Relaxed structures: C2/m SrBi2O4(100) on Pnma SnS(100)

2 cells of SrBi2O4(100) on 3 of SnS(100), with [010] along [001]; the film is strained by +2.0% and −1.5% in the plane and +0.0% along its normal. The learned potential PET-MAD placed the film on the substrate, for up to three pairs of terminations. DFT then relaxed up to 6 Å on each side of the interface, with the rest of the substrate held and the rest of the film rigid, and the same atoms of each slab alone.

The interface (16 Bi, 32 O, 24 S, 24 Sn and 8 Sr atoms), relaxed in r2SCAN+rVV10:
104
Lattice="0 4.4259 0 -11.8867 0 0 0 0 53.76" pbc="T T F"
Sn -8.92 3.968 7.318
Sn -4.958 3.968 7.318
Sn -0.996 3.968 7.318
S -10.901 2.235 7.682
S -6.939 2.235 7.682
S -2.977 2.235 7.682
S -8.922 0.009 9.883
S -4.96 0.009 9.883
S -0.997 0.009 9.883
Sn -10.906 1.739 10.231
Sn -6.944 1.739 10.231
Sn -2.982 1.739 10.231
Sn -8.915 2.769 12.929
Sn -4.953 2.769 12.929
Sn -0.991 2.769 12.929
S -10.896 0.069 13.275
S -6.934 0.069 13.275
S -2.972 0.069 13.275
S -8.915 2.282 15.519
S -4.953 2.282 15.519
S -0.991 2.282 15.519
Sn -10.896 0.557 15.866
Sn -6.934 0.557 15.866
Sn -2.972 0.557 15.866
Sn -8.915 3.869 18.511
Sn -4.953 3.869 18.511
Sn -0.991 3.869 18.511
S -10.896 2.144 18.857
S -6.934 2.144 18.857
S -2.972 2.144 18.857
S -8.915 4.356 21.101
S -4.953 4.356 21.101
S -0.991 4.356 21.101
Sn -10.896 1.656 21.448
Sn -6.934 1.656 21.448
Sn -2.972 1.656 21.448
Sn -8.911 2.714 24.13
Sn -4.942 2.722 24.136
Sn -0.985 2.733 24.136
S -10.886 0.034 24.466
S -6.928 0.024 24.466
S -2.968 0.039 24.477
S -8.901 2.223 26.697
S -4.953 2.243 26.706
S -0.976 2.273 26.711
Sn -10.9 0.5 27.028
Sn -6.922 0.465 27.027
Sn -2.95 0.527 27.035
Bi -4.009 3.244 30.235
Bi -9.913 3.273 30.237
O -4.59 1.036 30.524
O -10.501 1.072 30.525
O -6.098 3.256 30.641
O -0.12 3.283 30.619
Bi -6.737 1.053 30.708
Bi -0.767 1.068 30.669
O -9.178 3.279 32.125
O -3.246 3.254 32.112
O -6.654 1.054 32.712
O -0.717 1.062 32.676
Sr -10.191 1.057 33.302
Sr -4.241 1.05 33.299
Sr -7.368 3.271 33.828
Sr -1.428 3.273 33.811
O -10.913 3.266 34.446
O -4.962 3.263 34.447
O -8.355 1.067 34.972
O -2.411 1.067 34.972
Bi -10.858 3.254 36.458
Bi -4.915 3.254 36.458
O -11.502 1.048 36.588
O -5.559 1.048 36.588
O -7.064 3.272 36.62
O -1.121 3.272 36.62
Bi -7.673 1.067 36.891
Bi -1.73 1.067 36.891
Bi -10.542 1.054 39.79
Bi -4.599 1.054 39.79
O -6.714 1.065 40.091
O -0.771 1.065 40.091
O -11.15 3.267 40.059
O -5.207 3.267 40.059
Bi -7.356 3.295 40.218
Bi -1.413 3.295 40.218
O -9.861 1.053 41.707
O -3.918 1.053 41.707
O -7.298 3.287 42.235
O -1.355 3.287 42.235
Sr -10.842 3.276 42.87
Sr -4.898 3.276 42.87
Sr -8.026 1.067 43.376
Sr -2.083 1.067 43.376
O -11.561 1.065 44.001
O -5.617 1.065 44.001
O -9.025 3.279 44.544
O -3.081 3.279 44.544
Bi -11.516 1.068 46.013
Bi -5.573 1.068 46.013
O -7.719 1.067 46.15
O -1.776 1.067 46.15
O -6.212 3.28 46.076
O -0.268 3.28 46.076
Bi -8.31 3.28 46.436
Bi -2.367 3.28 46.436

The strained slab of C2/m SrBi2O4(100) alone (16 Bi, 32 O and 8 Sr atoms), relaxed in r2SCAN+rVV10:
56
Lattice="0 4.4259 0 -11.8867 0 0 0 0 30.24" pbc="T T F"
Bi -9.933 3.278 7.012
Bi -3.99 3.278 7.012
O -10.509 1.065 7.322
O -4.565 1.065 7.323
O -6.074 3.277 7.415
O -0.131 3.278 7.414
Bi -6.715 1.065 7.472
Bi -0.772 1.065 7.472
O -9.177 3.278 8.886
O -3.233 3.278 8.886
O -6.659 1.066 9.476
O -0.716 1.066 9.476
Sr -10.187 1.064 10.076
Sr -4.244 1.064 10.077
Sr -7.37 3.281 10.597
Sr -1.426 3.281 10.597
O -10.908 3.273 11.226
O -4.965 3.273 11.226
O -8.356 1.077 11.752
O -2.413 1.077 11.752
Bi -10.86 3.264 13.238
Bi -4.916 3.264 13.238
O -11.504 1.058 13.368
O -5.56 1.058 13.368
O -7.066 3.282 13.4
O -1.123 3.282 13.4
Bi -7.675 1.077 13.67
Bi -1.731 1.077 13.67
Bi -10.544 1.064 16.57
Bi -4.6 1.064 16.57
O -11.152 3.277 16.838
O -5.209 3.277 16.838
O -6.715 1.075 16.87
O -0.772 1.075 16.87
Bi -7.358 3.305 16.998
Bi -1.414 3.305 16.998
O -9.863 1.063 18.486
O -3.92 1.063 18.486
O -7.3 3.297 19.014
O -1.356 3.297 19.014
Sr -10.843 3.286 19.65
Sr -4.9 3.286 19.65
Sr -8.027 1.077 20.155
Sr -2.084 1.077 20.155
O -11.562 1.075 20.781
O -5.619 1.075 20.781
O -9.026 3.288 21.323
O -3.083 3.288 21.323
Bi -11.518 1.078 22.792
Bi -5.574 1.078 22.792
O -7.721 1.077 22.929
O -1.777 1.077 22.929
O -6.213 3.29 22.856
O -0.27 3.29 22.856
Bi -8.312 3.29 23.215
Bi -2.369 3.29 23.215
